Relaxed point defects in Nb3InO9 (Cc)

Each is one defect in a periodic cell, named by the atoms that it adds and removes. Nearby atoms may have rearranged, and its site needn't be the most stable one. Unless it was free, the lattice is the bulk crystal's, which may come from another functional.

One O vacancy (In8Nb24O71, charge +2), loosely relaxed in r2SCAN+rVV10:
103
Lattice="-3.4626 0 10.7065 -1.7313 9.7919 5.3533 -10.3365 2.448 -5.4029" pbc="T T T"
O -9.486 5.084 -2.959
O -8.766 2.761 -2.173
O -5.863 2.137 -2.001
O -11.591 6.856 -1.453
Nb -9.724 6.084 -1.39
Nb -4.292 1.219 -1.315
In -7.167 3.505 -1.068
O -8.012 5.327 -0.614
O -5.21 4.56 -0.462
O -10.648 4.626 -0.266
O -10.67 9.568 -0.184
O -4.037 2.12 0.414
O -9.628 2.189 0.626
O -9.662 7.015 0.594
O -6.716 7.751 0.723
O -6.703 2.8 0.842
O -0.639 0.288 1.188
Nb -2.292 1.276 1.184
O -12.489 2.892 1.276
Nb -10.617 3.695 1.31
Nb -10.62 8.528 1.305
In -7.917 6.111 1.395
Nb -5.124 3.703 1.463
O -3.307 4.576 1.831
O -8.944 4.446 2.11
O -8.938 9.295 2.068
O -6.027 5.213 2.202
O -11.531 5.148 2.481
O -11.521 10.041 2.455
O -2.293 2.195 2.751
O -4.854 2.781 3.129
O -4.899 7.678 3.099
O -10.543 2.741 3.303
O -7.59 2.038 3.426
O -7.601 6.94 3.399
O -10.539 7.601 3.369
Nb -2.993 3.748 3.921
Nb -2.997 8.636 3.893
Nb -11.524 6.087 4.037
Nb -11.483 10.995 3.993
O -13.348 11.805 3.962
Nb -6.007 1.236 4.113
In -8.804 3.686 4.09
Nb -6.025 6.153 4.111
In -8.796 8.626 4.054
O -4.226 10.133 4.437
O -4.184 5.231 4.507
O -9.758 10.361 4.749
O -6.902 4.61 4.875
O -9.892 5.263 4.933
O -6.905 9.535 4.857
O -12.522 4.605 5.118
O -12.334 9.514 5.113
O -3.159 2.714 5.429
O -3.203 7.597 5.399
O -5.751 2.129 5.792
O -5.771 7.035 5.788
O -11.342 2.294 6.012
O -8.449 7.845 6.02
O -8.444 2.838 6.067
O -11.451 6.97 6.09
Nb -3.844 1.178 6.56
Nb -12.709 3.495 6.554
Nb -3.858 6.089 6.562
O -2.171 5.329 6.666
In -9.586 6.269 6.725
Nb -12.377 8.562 6.677
Nb -6.884 3.67 6.767
Nb -6.859 8.584 6.806
In -9.681 10.962 6.805
O -5.079 4.606 7.183
O -5.091 9.498 7.19
O -10.667 9.258 7.448
O -7.881 5.166 7.537
O -7.766 10.098 7.572
O -13.274 10.055 7.775
O -4.044 2.206 8.088
O -4.052 7.12 8.083
O -6.618 2.799 8.455
O -6.663 7.65 8.453
O -9.364 6.893 8.739
O -12.304 7.653 8.711
Nb -4.724 3.718 9.22
Nb -4.708 8.625 9.244
Nb -13.211 11.009 9.324
O -15.092 11.809 9.339
O -3.036 4.471 9.366
Nb -7.762 6.072 9.476
In -10.528 8.575 9.454
O -5.953 5.211 9.834
O -5.905 10.12 9.862
O -11.549 10.277 10.116
O -8.619 9.482 10.226
O -4.92 2.725 10.781
O -4.91 7.591 10.76
O -7.511 6.998 11.134
Nb -5.587 6.094 11.923
O -3.903 5.325 12.032
Nb -8.591 8.567 12.123
In -11.412 11.004 12.103
O -6.781 9.472 12.525
O -9.516 10.106 12.891
O -5.776 7.109 13.444

One Nb vacancy (In8Nb23O72, charge -5), loosely relaxed in r2SCAN+rVV10:
103
Lattice="-3.4626 0 10.7065 -1.7313 9.7919 5.3533 -10.3365 2.448 -5.4029" pbc="T T T"
O -9.851 5.161 -2.87
O -8.838 2.784 -1.973
O -5.919 2.013 -1.888
Nb -4.171 1.355 -1.506
In -7.02 3.717 -1.295
Nb -9.775 6.106 -1.324
O -8.073 5.366 -0.553
O -10.652 4.636 -0.164
O -10.729 9.486 -0.239
O -4.06 2.092 0.458
O -9.7 2.124 0.698
O -6.756 2.896 0.725
O -9.674 7.034 0.72
O -6.769 7.737 0.718
Nb -2.154 1.269 1.149
O -0.47 0.465 1.331
Nb -5.091 3.643 1.321
O -12.493 7.817 1.301
Nb -10.642 8.574 1.337
Nb -10.645 3.657 1.387
In -7.926 6.034 1.459
O -3.298 4.57 1.82
O -5.964 5.238 2.115
O -8.947 9.376 2.075
O -8.969 4.373 2.197
O -11.569 5.199 2.441
O -11.529 10.092 2.461
O -2.356 2.18 2.761
O -4.917 2.81 3.093
O -4.854 7.691 3.1
O -7.626 2.001 3.363
O -10.641 2.763 3.379
O -7.556 7.011 3.355
O -10.558 7.7 3.373
Nb -3.022 3.697 3.893
Nb -3.06 8.604 3.903
O -1.309 4.432 4.027
Nb -11.514 6.141 4
Nb -11.511 11.03 4.02
Nb -6.028 1.296 4.144
Nb -6.04 6.027 4.092
In -8.729 8.631 4.052
In -8.826 3.594 4.269
O -4.166 5.22 4.5
O -4.179 10.108 4.545
O -6.947 4.588 4.61
O -9.831 5.413 4.734
O -9.813 10.267 4.782
O -6.849 9.502 4.897
O -12.388 4.618 5.136
O -12.416 9.51 5.117
O -3.163 2.717 5.431
O -3.154 7.603 5.414
O -5.65 2.031 5.772
O -5.741 6.971 5.798
O -11.529 2.09 6.031
O -8.59 2.808 6.094
O -11.427 7.021 6.06
O -8.454 7.751 6.051
O -2.181 0.464 6.647
Nb -3.929 1.184 6.583
Nb -3.92 6.045 6.593
Nb -12.387 3.652 6.677
In -9.606 6.068 6.72
Nb -12.381 8.557 6.673
Nb -6.832 8.648 6.65
In -9.634 10.993 6.759
O -5.036 9.473 7.173
O -4.886 4.602 7.314
O -10.725 4.451 7.45
O -10.699 9.315 7.438
O -7.749 5.262 7.512
O -7.764 10.074 7.555
O -13.304 10.066 7.768
O -4.009 2.138 8.147
O -4.01 7.136 8.084
O -6.589 7.682 8.437
O -6.559 2.751 8.66
O -12.321 7.655 8.715
O -9.342 6.948 8.755
Nb -4.803 3.732 9.134
Nb -7.648 6.031 9.132
Nb -4.757 8.634 9.214
Nb -13.276 10.977 9.348
O -3.053 4.4 9.431
In -10.505 8.563 9.418
O -3.034 9.36 9.372
O -5.915 10.11 9.801
O -5.893 5.258 9.882
O -11.613 10.202 10.074
O -8.581 4.588 10.198
O -8.653 9.501 10.245
O -4.923 2.75 10.802
O -4.916 7.624 10.759
O -7.481 7.02 11.149
Nb -5.632 6.102 11.894
O -3.919 5.362 12.04
Nb -8.55 8.394 12.032
In -11.347 11.024 12.057
O -6.784 9.463 12.514
O -9.462 10.029 12.94
O -5.78 7.08 13.441
O -4.8 9.331 14.678

One Nb vacancy (In8Nb23O72, charge -4, atomic moments summing to 0.8 μB), loosely relaxed in r2SCAN+rVV10:
103
Lattice="-3.4626 0 10.7065 -1.7313 9.7919 5.3533 -10.3365 2.448 -5.4029" pbc="T T T"
O -9.695 5.161 -2.886
O -8.835 2.772 -1.989
O -5.922 1.983 -1.891
Nb -4.158 1.337 -1.505
In -7.016 3.703 -1.316
Nb -9.755 6.117 -1.329
O -8.052 5.362 -0.575
O -10.66 4.624 -0.209
O -10.68 9.477 -0.233
O -4.054 2.079 0.46
O -9.708 2.125 0.701
O -6.758 2.89 0.729
O -9.681 7.009 0.7
O -6.76 7.76 0.723
Nb -2.178 1.286 1.153
O -0.478 0.454 1.312
Nb -10.659 3.668 1.35
Nb -5.098 3.66 1.299
Nb -10.662 8.542 1.334
In -7.901 6.061 1.429
O -3.297 4.568 1.822
O -8.968 4.398 2.13
O -5.972 5.228 2.142
O -8.959 9.297 2.103
O -11.566 5.19 2.44
O -11.524 10.08 2.456
O -2.335 2.18 2.762
O -4.902 2.808 3.089
O -4.875 7.72 3.1
O -7.646 2.027 3.43
O -10.611 2.77 3.378
O -7.578 6.975 3.37
O -10.59 7.688 3.376
Nb -3.027 3.714 3.887
Nb -3.047 8.597 3.905
O -1.299 4.415 4.001
Nb -11.536 6.131 4.003
Nb -11.501 11.014 4.018
O -13.362 11.798 3.975
Nb -6.001 1.3 4.126
Nb -6.057 6.02 4.106
In -8.762 8.593 4.086
In -8.824 3.68 4.164
O -4.175 5.227 4.496
O -4.185 10.104 4.524
O -6.959 4.569 4.667
O -9.827 5.433 4.732
O -9.813 10.266 4.795
O -6.849 9.478 4.88
O -12.377 4.583 5.127
O -12.411 9.5 5.122
O -3.185 2.728 5.425
O -3.148 7.605 5.415
O -5.697 2.03 5.774
O -5.741 6.971 5.8
O -11.516 2.047 6.056
O -11.44 7.003 6.076
O -8.455 7.739 6.073
O -8.808 3.005 6.189
Nb -3.924 1.193 6.58
Nb -3.93 6.051 6.597
Nb -6.838 8.667 6.647
O -2.188 0.467 6.655
Nb -12.43 3.604 6.659
O -2.17 5.355 6.687
In -9.623 6.065 6.736
Nb -12.373 8.556 6.681
In -9.65 11.014 6.783
O -5.042 9.476 7.177
O -4.898 4.602 7.311
O -10.572 4.292 7.355
O -10.69 9.317 7.443
O -7.732 5.275 7.522
O -7.777 10.095 7.533
O -13.281 10.067 7.792
O -4.022 2.146 8.142
O -4.012 7.136 8.088
O -6.596 7.697 8.443
O -6.58 2.76 8.658
O -12.315 7.68 8.743
O -9.359 6.934 8.764
Nb -4.812 3.738 9.13
Nb -7.642 6.06 9.133
Nb -4.748 8.637 9.219
O -3.063 4.398 9.44
In -10.487 8.59 9.427
Nb -13.263 10.993 9.358
O -5.902 10.126 9.812
O -5.897 5.258 9.89
O -11.546 10.268 10.115
O -8.578 4.585 10.206
O -8.622 9.496 10.22
O -4.925 2.744 10.797
O -4.913 7.622 10.76
O -7.481 7.022 11.158
Nb -5.623 6.098 11.894
Nb -8.528 8.403 12.025
O -3.913 5.366 12.059
In -11.404 10.959 12.124
O -6.784 9.475 12.514
O -9.478 10.098 12.87
O -5.789 7.084 13.439
O -4.78 9.325 14.694

One In vacancy (In7Nb24O72, charge -3), loosely relaxed in r2SCAN+rVV10:
103
Lattice="-3.4626 0 10.7065 -1.7313 9.7919 5.3533 -10.3365 2.448 -5.4029" pbc="T T T"
O -9.857 5.218 -2.965
O -9.005 2.778 -2.06
O -5.888 1.998 -1.95
O -11.627 6.879 -1.364
Nb -4.371 1.279 -1.277
Nb -9.636 6.038 -1.328
O -8.053 5.397 -0.614
O -10.688 4.61 -0.226
O -10.678 9.508 -0.187
O -4.038 2.122 0.43
O -9.736 2.102 0.696
O -9.697 7 0.718
O -6.708 7.747 0.719
O -6.748 2.792 0.854
Nb -2.085 1.167 1.155
O -0.451 0.433 1.252
Nb -5.22 3.637 1.266
Nb -10.622 3.674 1.33
In -7.884 6.057 1.366
Nb -10.632 8.53 1.362
O -3.286 4.574 1.864
O -8.929 4.397 2.099
O -8.938 9.285 2.112
O -6.004 5.199 2.18
O -11.548 5.139 2.461
O -11.552 10.007 2.483
O -2.3 2.164 2.729
O -4.907 2.761 3.081
O -4.888 7.692 3.069
O -7.623 2.013 3.422
O -10.57 2.759 3.371
O -7.578 6.918 3.371
O -10.592 7.611 3.375
Nb -2.939 3.705 3.806
Nb -3.021 8.65 3.872
Nb -5.961 1.311 4.037
Nb -5.975 6.11 4.043
Nb -11.468 11.028 4.001
In -8.803 3.685 4.093
Nb -11.528 6.02 4.065
In -8.827 8.524 4.091
O -4.178 5.216 4.48
O -4.193 10.122 4.487
O -9.764 5.395 4.787
O -9.809 10.241 4.772
O -6.887 4.588 4.856
O -6.906 9.472 4.857
O -12.398 4.629 5.169
O -12.452 9.526 5.164
O -3.21 2.699 5.387
O -3.184 7.594 5.387
O -5.764 7.008 5.742
O -5.785 2.123 5.775
O -11.454 2.137 6.035
O -11.414 7.048 6.047
O -8.469 2.867 6.084
O -8.445 7.741 6.073
Nb -3.84 1.215 6.525
Nb -3.857 6.071 6.516
O -2.172 0.437 6.68
O -2.187 5.31 6.672
Nb -12.386 8.57 6.699
Nb -6.848 8.578 6.749
Nb -6.882 3.675 6.764
In -9.65 6.13 6.789
In -9.69 10.977 6.753
Nb -12.217 3.736 6.864
O -5.053 9.462 7.146
O -5.056 4.569 7.152
O -10.613 4.433 7.422
O -7.735 5.226 7.533
O -10.67 9.304 7.465
O -7.774 10.071 7.547
O -13.265 10.068 7.85
O -4.058 2.208 8.072
O -4.055 7.079 8.053
O -6.644 2.787 8.448
O -6.619 7.667 8.429
O -12.306 7.686 8.731
O -9.313 6.972 8.764
Nb -4.722 3.738 9.219
Nb -4.734 8.593 9.224
O -3.037 4.472 9.359
Nb -7.752 6.114 9.447
O -3.059 9.329 9.353
Nb -13.248 11.017 9.409
In -10.53 8.61 9.454
O -5.89 5.242 9.824
O -5.923 10.106 9.842
O -8.601 9.504 10.211
O -11.534 10.29 10.167
O -8.513 4.607 10.266
O -4.924 2.73 10.746
O -4.912 7.593 10.754
O -7.469 7.031 11.121
Nb -5.62 6.071 11.929
O -3.918 5.345 12.044
Nb -8.592 8.627 12.073
In -11.447 11.028 12.157
O -6.773 9.491 12.514
O -9.491 10.111 12.877
O -5.776 7.116 13.432
O -4.78 9.358 14.695

One interstitial O atom (In8Nb24O73, charge -2), loosely relaxed in r2SCAN+rVV10:
105
Lattice="-3.4626 0 10.7065 -1.7313 9.7919 5.3533 -10.3365 2.448 -5.4029" pbc="T T T"
O -10.751 2.873 -4.088
O -9.79 5.127 -2.925
O -5.841 2.062 -2.025
O -8.785 2.773 -1.989
Nb -9.778 6.078 -1.382
Nb -4.244 1.287 -1.331
In -6.968 3.753 -1.306
O -8.09 5.361 -0.594
O -10.672 4.6 -0.223
O -10.728 9.525 -0.244
O -3.978 2.12 0.435
O -9.667 2.104 0.691
O -6.682 2.828 0.671
O -9.69 7.032 0.658
O -6.743 7.686 0.712
Nb -2.111 1.172 1.191
Nb -10.647 3.63 1.317
O -12.483 7.8 1.276
Nb -10.599 8.586 1.309
Nb -5.101 3.632 1.398
In -7.939 6.064 1.403
O -3.269 4.539 1.833
O -8.921 4.366 2.07
O -8.908 9.333 2.06
O -6.035 5.168 2.202
O -11.512 5.159 2.43
O -6.108 9.822 2.548
O -11.503 10.076 2.452
O -2.286 2.148 2.742
O -4.86 2.785 3.069
O -4.846 7.638 3.067
O -10.549 2.74 3.349
O -10.538 7.661 3.341
O -7.55 1.98 3.405
O -7.571 6.955 3.381
Nb -3.02 8.618 3.844
Nb -3.025 3.674 3.864
In -8.738 3.662 4.045
O -1.316 4.418 3.961
Nb -11.49 6.115 3.98
Nb -5.916 6.202 3.994
Nb -11.454 11.027 4.003
O -13.354 11.793 3.978
In -8.748 8.605 4.054
O -4.166 5.202 4.501
O -4.169 10.118 4.519
O -9.776 5.358 4.703
O -9.778 10.262 4.775
O -6.869 4.639 4.867
O -6.948 9.603 5.01
O -12.368 4.609 5.117
O -12.38 9.514 5.106
O -3.111 2.697 5.426
O -3.174 7.606 5.383
O -5.652 2.179 5.723
O -5.727 7.032 5.737
O -11.355 2.097 6.012
O -11.386 7.016 5.995
O -8.462 2.947 6.081
O -8.43 7.723 6.055
Nb -3.834 6.1 6.549
Nb -3.881 1.24 6.566
O -14.201 7.759 6.583
Nb -12.335 8.55 6.648
O -2.187 0.44 6.673
Nb -12.314 3.618 6.651
Nb -6.844 3.776 6.696
In -9.606 6.04 6.681
Nb -6.847 8.59 6.709
In -9.602 10.987 6.762
O -5.018 4.605 7.185
O -5.027 9.461 7.186
O -10.653 4.391 7.403
O -10.65 9.291 7.44
O -7.716 5.22 7.587
O -7.774 10.016 7.649
O -13.278 10.059 7.748
O -4.048 2.219 8.098
O -3.973 7.11 8.08
O -6.606 2.766 8.411
O -6.514 7.571 8.372
O -9.456 6.77 8.675
O -12.328 7.635 8.666
Nb -4.715 8.616 9.236
Nb -4.772 3.775 9.255
O -3.039 4.44 9.344
Nb -13.248 10.984 9.315
In -10.54 8.497 9.408
Nb -7.772 6.382 9.484
Nb -7.898 10.731 9.628
O -5.943 5.253 9.863
O -8.258 8.627 9.858
O -5.947 10.088 9.868
O -11.622 10.164 10.052
O -8.591 4.692 10.234
O -4.926 7.584 10.745
O -4.899 2.715 10.759
O -9.245 10.288 11.004
O -7.458 6.892 11.336
Nb -5.579 6.045 11.939
Nb -8.6 8.597 11.96
In -11.231 10.937 12.009
O -6.815 9.494 12.51
O -5.714 7.091 13.449
O -4.786 9.357 14.688

One interstitial Nb atom (In8Nb25O72, charge +5), loosely relaxed in r2SCAN+rVV10:
105
Lattice="-3.4626 0 10.7065 -1.7313 9.7919 5.3533 -10.3365 2.448 -5.4029" pbc="T T T"
O -9.798 5.29 -2.99
O -8.876 2.795 -1.993
O -5.868 2.031 -1.938
Nb -4.219 1.31 -1.289
In -7.042 3.698 -1.295
Nb -9.804 6.04 -1.305
O -8.082 5.385 -0.605
O -10.698 4.531 -0.344
O -10.649 9.472 -0.323
O -4.052 2.133 0.426
O -10.001 2.076 0.747
O -6.804 2.841 0.712
O -9.721 6.947 0.691
O -6.679 7.78 0.688
Nb -2.099 1.267 1.158
Nb -10.631 8.547 1.246
O -0.443 0.46 1.363
Nb -5.221 3.633 1.407
Nb -10.582 3.936 1.388
In -7.849 6.164 1.369
O -3.339 4.545 1.845
O -8.96 9.301 2.035
O -8.88 4.426 2.055
O -6.029 5.197 2.181
O -11.661 5.218 2.343
O -11.559 10.061 2.357
O -2.328 2.182 2.74
O -4.912 2.783 3.099
O -4.881 7.677 3.099
O -10.603 2.784 3.304
O -10.597 7.666 3.341
O -7.621 2.021 3.357
O -7.587 6.94 3.377
Nb -2.998 3.713 3.879
Nb -2.996 8.614 3.898
Nb -11.454 10.998 3.883
Nb -6.007 1.2 4.019
O -1.304 4.45 4.015
Nb -11.486 6.122 3.966
O -13.348 6.919 4.003
In -8.801 8.598 4.008
In -8.763 3.643 4.082
Nb -5.998 6.141 4.08
O -4.192 5.218 4.498
O -4.184 10.13 4.494
O -9.811 5.338 4.688
O -6.904 9.502 4.84
O -9.879 10.269 4.762
O -6.89 4.588 4.872
O -12.408 4.587 5.06
O -12.456 9.526 5.307
O -3.176 2.714 5.43
O -3.178 7.605 5.419
O -5.744 2.094 5.776
O -5.783 7.021 5.771
O -11.388 6.913 5.995
O -8.532 7.727 6.009
O -11.442 2.134 6.063
O -8.452 2.854 6.087
Nb -13.606 10.889 6.147
Nb -3.844 6.057 6.528
O -2.169 0.457 6.643
Nb -3.981 1.303 6.569
Nb -6.973 8.585 6.599
Nb -6.85 3.679 6.727
Nb -12.412 3.786 6.679
O -2.163 5.319 6.669
In -9.564 5.992 6.697
In -9.775 10.999 6.755
Nb -12.321 8.248 6.86
O -5.066 9.488 7.129
O -5.031 4.556 7.186
O -10.68 4.393 7.42
O -10.732 9.276 7.448
O -7.811 10.079 7.51
O -7.725 5.193 7.555
O -13.333 10.105 7.82
O -4.059 2.211 8.124
O -4.057 7.049 8.089
O -6.633 7.709 8.392
O -6.614 2.793 8.459
O -9.337 6.941 8.693
O -12.32 7.686 8.757
Nb -4.887 8.658 8.92
Nb -4.727 3.818 9.237
O -15.088 11.797 9.292
Nb -7.776 6.154 9.419
In -10.482 8.62 9.45
O -3.105 9.179 9.478
Nb -13.208 11.152 9.607
O -5.926 10.128 9.778
O -5.907 5.291 9.853
O -11.513 10.319 10.126
O -8.629 4.619 10.231
O -8.596 9.496 10.211
O -4.921 2.768 10.767
O -4.91 7.748 10.783
O -7.446 7.026 11.117
Nb -5.719 6.019 11.927
O -3.927 5.435 12.004
Nb -8.568 8.593 12.131
In -11.344 10.991 12.154
O -6.761 9.499 12.509
O -9.469 10.101 12.904
O -5.8 7.113 13.404

One interstitial In atom (In9Nb24O72, charge +3), loosely relaxed in r2SCAN+rVV10:
105
Lattice="-3.4626 0 10.7065 -1.7313 9.7919 5.3533 -10.3365 2.448 -5.4029" pbc="T T T"
O -10.744 2.883 -4.079
O -9.824 5.224 -3.007
O -5.835 2.007 -1.981
O -8.843 2.842 -1.978
In -6.988 3.64 -1.306
Nb -9.687 5.861 -1.309
Nb -4.254 1.232 -1.248
O -7.996 5.355 -0.585
O -10.721 4.532 -0.314
O -10.636 9.597 -0.107
O -4.016 2.109 0.419
O -9.723 7.018 0.635
O -9.702 2.111 0.719
O -6.703 2.852 0.692
O -6.749 7.752 0.69
Nb -2.095 1.188 1.194
O -12.478 2.865 1.326
Nb -10.613 3.662 1.318
O -12.464 7.802 1.273
Nb -5.142 3.702 1.386
In -7.921 6.145 1.43
Nb -10.573 8.526 1.475
O -3.304 4.554 1.775
O -8.922 4.43 2.031
O -8.874 9.278 2.122
O -6.026 5.204 2.178
O -11.532 5.215 2.363
O -11.502 10.103 2.442
O -2.319 2.149 2.746
O -4.886 2.785 3.09
O -4.896 7.672 3.068
O -7.569 2.051 3.377
O -10.514 2.901 3.356
O -7.581 6.924 3.419
O -10.559 7.678 3.381
Nb -3.095 3.607 3.888
Nb -3.04 8.63 3.851
In -8.667 3.761 4.035
O -1.311 4.313 4.036
Nb -11.5 6.065 3.964
Nb -11.467 11.046 3.99
O -13.35 11.828 3.962
Nb -6.01 1.189 4.081
Nb -5.966 6.154 4.088
In -8.766 8.587 4.13
O -4.147 5.196 4.468
O -4.166 10.118 4.488
O -9.788 5.393 4.71
O -9.796 10.293 4.77
O -6.827 4.596 4.864
O -6.86 9.473 4.858
O -12.377 4.578 5.068
O -12.426 9.534 5.076
O -3.153 7.547 5.337
O -3.204 2.666 5.439
O -5.764 2.086 5.776
O -5.723 7.015 5.774
O -8.445 2.889 6.046
O -11.444 7.018 6.017
O -11.392 2.142 6.062
O -8.439 7.749 6.089
Nb -3.845 1.114 6.563
Nb -3.835 6.063 6.563
Nb -12.294 8.591 6.598
Nb -6.835 3.625 6.737
Nb -12.36 3.717 6.682
In -9.639 6.086 6.693
Nb -6.839 8.572 6.76
In -9.627 11.003 6.756
O -5.024 4.557 7.162
O -5.028 9.464 7.154
O -10.662 4.427 7.438
O -10.687 9.302 7.442
O -7.751 5.195 7.523
O -7.742 10.098 7.532
O -13.237 10.102 7.942
O -4.044 2.14 8.094
O -4.021 7.1 8.069
O -6.617 2.77 8.44
O -6.629 7.66 8.438
O -9.403 6.945 8.719
O -12.488 7.668 8.759
In -14.483 8.624 8.853
Nb -4.701 3.671 9.191
Nb -4.689 8.638 9.197
Nb -7.807 6.142 9.32
O -3.031 4.445 9.36
In -10.626 8.573 9.437
Nb -13.144 11.255 9.457
O -5.92 5.212 9.809
O -5.911 10.117 9.84
O -11.509 10.333 10.119
O -8.601 4.596 10.193
O -8.654 9.466 10.183
O -4.912 7.625 10.728
O -4.906 2.712 10.759
O -7.502 7.002 11.062
Nb -5.711 6.044 11.657
O -3.947 5.477 12.089
Nb -8.613 8.561 12.076
In -11.331 10.985 12.115
O -6.774 9.423 12.501
O -9.451 10.088 12.873
O -5.838 7.043 13.367
O -4.767 9.29 14.696

One interstitial In atom (In9Nb24O72, charge +1), loosely relaxed in r2SCAN+rVV10:
105
Lattice="-3.4626 0 10.7065 -1.7313 9.7919 5.3533 -10.3365 2.448 -5.4029" pbc="T T T"
O -10.715 2.865 -4.029
O -9.783 5.22 -2.947
O -8.855 2.776 -1.994
O -5.832 2.031 -1.936
O -11.619 6.911 -1.383
In -7.046 3.655 -1.278
Nb -9.767 6.063 -1.328
Nb -4.243 1.213 -1.22
O -8.08 5.341 -0.571
O -5.173 4.507 -0.466
O -10.706 4.575 -0.298
O -10.636 9.482 -0.218
O -4.014 2.113 0.446
O -9.905 2.105 0.749
O -6.779 2.818 0.743
O -9.697 6.953 0.715
O -6.713 7.804 0.731
Nb -2.04 1.226 1.213
O -12.486 7.736 1.273
Nb -10.609 8.529 1.332
Nb -5.179 3.638 1.396
Nb -10.56 3.885 1.382
In -7.848 6.148 1.384
O -3.332 4.547 1.839
O -8.874 4.429 2.098
O -8.949 9.275 2.13
O -6.024 5.184 2.19
O -11.603 5.223 2.38
O -11.579 10.028 2.393
O -2.291 2.205 2.769
O -4.902 2.762 3.104
O -4.884 7.682 3.11
O -10.586 2.773 3.341
O -7.623 2.003 3.376
O -7.592 6.924 3.384
O -10.601 7.656 3.398
Nb -2.974 3.724 3.846
Nb -2.974 8.609 3.892
Nb -11.524 11.005 3.906
Nb -5.992 1.198 4.014
Nb -11.5 6.094 4.006
O -13.359 6.904 3.99
In -8.766 3.632 4.11
Nb -6.021 6.123 4.096
In -8.816 8.568 4.143
O -4.187 5.219 4.474
O -4.139 10.135 4.465
O -9.809 5.328 4.718
O -6.907 9.469 4.815
O -9.864 10.301 4.761
O -6.905 4.591 4.889
O -12.413 4.571 5.076
O -12.354 9.441 5.269
O -3.207 2.751 5.42
O -3.154 7.577 5.399
O -5.775 2.09 5.758
O -5.74 7.005 5.766
O -11.399 6.879 6.044
O -11.399 2.116 6.061
O -8.456 2.822 6.082
O -8.462 7.715 6.064
In -13.682 10.937 6.072
Nb -3.952 1.301 6.54
Nb -3.837 6.015 6.503
O -2.185 0.56 6.727
Nb -12.334 3.705 6.675
In -9.535 6.043 6.716
Nb -6.786 8.59 6.739
In -9.749 10.974 6.749
Nb -6.869 3.63 6.786
Nb -12.296 8.317 6.794
O -4.98 9.54 6.999
O -5.051 4.542 7.163
O -10.653 4.407 7.439
O -10.66 9.241 7.471
O -7.775 10.083 7.527
O -7.783 5.108 7.597
O -13.255 10.029 7.878
O -4.084 7.024 8.027
O -4.066 2.212 8.105
O -6.751 7.485 8.434
O -6.596 2.76 8.471
O -9.414 6.853 8.784
O -12.293 7.664 8.768
Nb -5.029 8.571 8.885
Nb -4.742 3.768 9.249
O -15.064 11.773 9.326
O -3.102 9.143 9.407
Nb -7.811 6.126 9.473
In -10.479 8.596 9.464
Nb -13.181 11.04 9.486
O -5.917 10.123 9.809
O -5.95 5.197 9.879
O -8.575 9.457 10.207
O -11.495 10.289 10.165
O -5.048 7.596 10.712
O -4.879 2.73 10.769
O -7.552 6.949 11.183
Nb -5.65 6.052 11.893
O -3.905 5.379 12.04
Nb -8.563 8.593 12.142
In -11.366 10.967 12.18
O -6.745 9.479 12.499
O -9.454 10.114 12.896
O -5.771 7.114 13.406

One interstitial In atom (In9Nb24O72, charge +2, atomic moments summing to 0.9 μB), loosely relaxed in r2SCAN+rVV10:
105
Lattice="-3.4626 0 10.7065 -1.7313 9.7919 5.3533 -10.3365 2.448 -5.4029" pbc="T T T"
O -10.746 2.868 -4.029
O -9.788 5.214 -2.948
O -8.863 2.77 -1.988
O -5.846 2.028 -1.934
O -11.627 6.902 -1.394
In -7.05 3.665 -1.281
Nb -9.771 6.059 -1.331
Nb -4.246 1.226 -1.241
O -8.078 5.347 -0.576
O -5.169 4.541 -0.471
O -10.706 4.57 -0.303
O -10.649 9.479 -0.224
O -4.032 2.107 0.439
O -6.781 2.823 0.735
O -9.703 6.949 0.711
O -6.701 7.794 0.722
O -9.896 2.109 0.751
Nb -2.072 1.213 1.199
O -12.494 7.736 1.276
Nb -10.618 8.523 1.32
Nb -5.187 3.635 1.398
Nb -10.554 3.898 1.382
In -7.848 6.15 1.38
O -3.329 4.542 1.836
O -8.87 4.433 2.099
O -8.951 9.276 2.106
O -6.02 5.187 2.185
O -11.607 5.227 2.376
O -11.575 10.03 2.402
O -2.307 2.181 2.758
O -4.904 2.764 3.099
O -4.88 7.674 3.103
O -10.591 2.772 3.336
O -7.62 2.005 3.375
O -7.588 6.925 3.384
O -10.606 7.655 3.393
Nb -2.98 3.716 3.849
Nb -2.975 8.606 3.893
Nb -11.49 10.989 3.921
Nb -5.998 1.202 4.03
Nb -11.499 6.091 4.005
O -13.359 6.904 4.006
In -8.771 3.629 4.109
Nb -6.017 6.115 4.092
In -8.815 8.567 4.097
O -4.186 5.215 4.478
O -4.158 10.121 4.481
O -9.806 5.329 4.718
O -6.913 9.468 4.823
O -9.85 10.288 4.766
O -6.9 4.583 4.881
O -12.415 4.567 5.076
O -12.359 9.448 5.277
O -3.208 2.742 5.418
O -3.158 7.576 5.401
O -5.769 2.09 5.765
O -5.756 7.005 5.766
O -11.393 6.876 6.043
O -8.48 7.718 6.041
O -11.412 2.109 6.069
O -8.453 2.833 6.09
In -13.647 10.938 6.133
Nb -3.84 6.018 6.505
Nb -3.947 1.297 6.554
O -2.181 0.563 6.726
Nb -12.353 3.701 6.674
In -9.55 6.02 6.717
Nb -6.86 8.577 6.696
Nb -6.86 3.638 6.779
Nb -12.289 8.311 6.797
In -9.752 10.982 6.758
O -5.029 9.503 7.065
O -5.045 4.54 7.17
O -10.662 4.391 7.434
O -10.655 9.238 7.465
O -7.777 10.075 7.526
O -7.757 5.142 7.577
O -13.245 10.004 7.91
O -4.081 7.032 8.032
O -4.066 2.212 8.114
O -6.708 7.575 8.434
O -6.608 2.764 8.472
O -9.379 6.874 8.753
O -12.285 7.654 8.763
Nb -4.945 8.581 8.953
Nb -4.734 3.767 9.253
O -15.069 11.774 9.323
O -3.102 9.149 9.431
Nb -7.789 6.129 9.456
In -10.479 8.595 9.462
Nb -13.182 11.044 9.501
O -5.917 10.12 9.795
O -5.936 5.215 9.867
O -8.579 9.464 10.206
O -11.491 10.292 10.163
O -5.007 7.609 10.722
O -4.901 2.724 10.775
O -7.524 6.968 11.157
Nb -5.653 6.035 11.902
O -3.907 5.381 12.038
Nb -8.562 8.587 12.141
In -11.366 10.972 12.173
O -6.747 9.482 12.501
O -9.458 10.108 12.898
O -5.768 7.114 13.399
